Relaxed surfaces of YCuO2 (R-3m)

Miller indices refer to the conventional cell with roughly a = 3.5 Å, c = 17.0 Å. A slab's termination, or an adsorbate's site, needn't be the most stable one. Unless it was free, the lattice is the bulk crystal's, which may come from another functional.

A (01-12) slab with H2O added as an adsorbate (6 Cu, 2 H, 13 O and 6 Y atoms), relaxed in r2SCAN with the first 8 atoms held:
27
Lattice="3.5327 6.0226 0 -3.5327 6.0226 0 0 0 22.2822" pbc="T T F"
O -0.004 0.265 6.545
O -0.002 6.29 6.545
Cu -0.002 1.97 7.116
Y -1.768 5.149 7.108
Y 1.763 5.144 7.105
Cu 0.002 7.994 7.116
O -0.005 3.708 7.613
O 0 9.733 7.612
O -1.773 5.279 9.309
O 1.765 5.252 9.297
Y -0.003 3.949 9.892
Cu -1.776 6.976 9.942
Cu 1.763 6.957 9.864
Y -0.008 9.964 9.89
O -1.775 8.689 10.53
O 1.762 8.654 10.45
O -0.072 4.221 12.157
O 0.068 10.246 12.164
Cu -3.426 5.969 12.632
Cu -0.123 5.969 12.621
Y 1.761 8.741 12.64
Y -1.778 8.886 12.775
O 0.021 1.63 13.231
O -0.035 7.655 13.217
H 2.57 5 14.483
H 1.06 5.026 14.647
O 1.818 4.42 14.71

A (01-12) slab with H2O added as an adsorbate (6 Cu, 2 H, 13 O and 6 Y atoms), relaxed in r2SCAN with the first 8 atoms held:
27
Lattice="3.5327 6.0226 0 -3.5327 6.0226 0 0 0 22.2822" pbc="T T F"
O -0.004 0.265 6.545
O -0.002 6.29 6.545
Cu -0.002 1.97 7.116
Y -1.768 5.149 7.108
Y 1.763 5.144 7.105
Cu 0.002 7.994 7.116
O -0.005 3.708 7.613
O 0 9.733 7.612
O 1.764 5.241 9.294
O -1.768 5.271 9.308
Y 0 3.931 9.887
Cu 1.763 6.946 9.866
Y -0.005 9.956 9.887
Cu -1.768 6.964 9.961
O 1.763 8.643 10.459
O -1.768 8.682 10.546
O -0.074 4.222 12.153
O 0.07 10.246 12.154
Cu -3.411 5.973 12.618
Cu -0.125 5.973 12.617
Y 1.764 8.749 12.642
Y -1.769 8.891 12.783
O 0.022 1.63 13.247
O -0.027 7.652 13.246
H 1.005 5.073 14.502
H 2.524 5.07 14.504
O 1.763 4.484 14.664

A (01-12) slab (6 Cu, 12 O and 6 Y atoms), relaxed in r2SCAN with the first 8 atoms held:
24
Lattice="3.5327 6.0226 0 -3.5327 6.0226 0 0 0 22.2822" pbc="T T F"
O -0.004 0.265 6.545
O -0.002 6.29 6.545
Cu -0.002 1.97 7.116
Y -1.768 5.149 7.108
Y 1.763 5.144 7.105
Cu 0.002 7.994 7.116
O -0.005 3.708 7.613
O 0 9.733 7.612
O -1.768 5.258 9.3
O 1.764 5.257 9.297
Y -0.002 3.949 9.892
Cu -1.768 6.959 9.901
Cu 1.763 6.959 9.895
Y -0.002 9.973 9.892
O -1.768 8.665 10.489
O 1.764 8.663 10.487
O -0.002 4.195 12.171
O -0.001 10.218 12.171
Cu -0.003 5.938 12.658
Y -1.769 8.779 12.68
Y 1.764 8.776 12.679
Cu -0.001 11.96 12.658
O -0.002 1.615 13.244
O -0.002 7.638 13.244
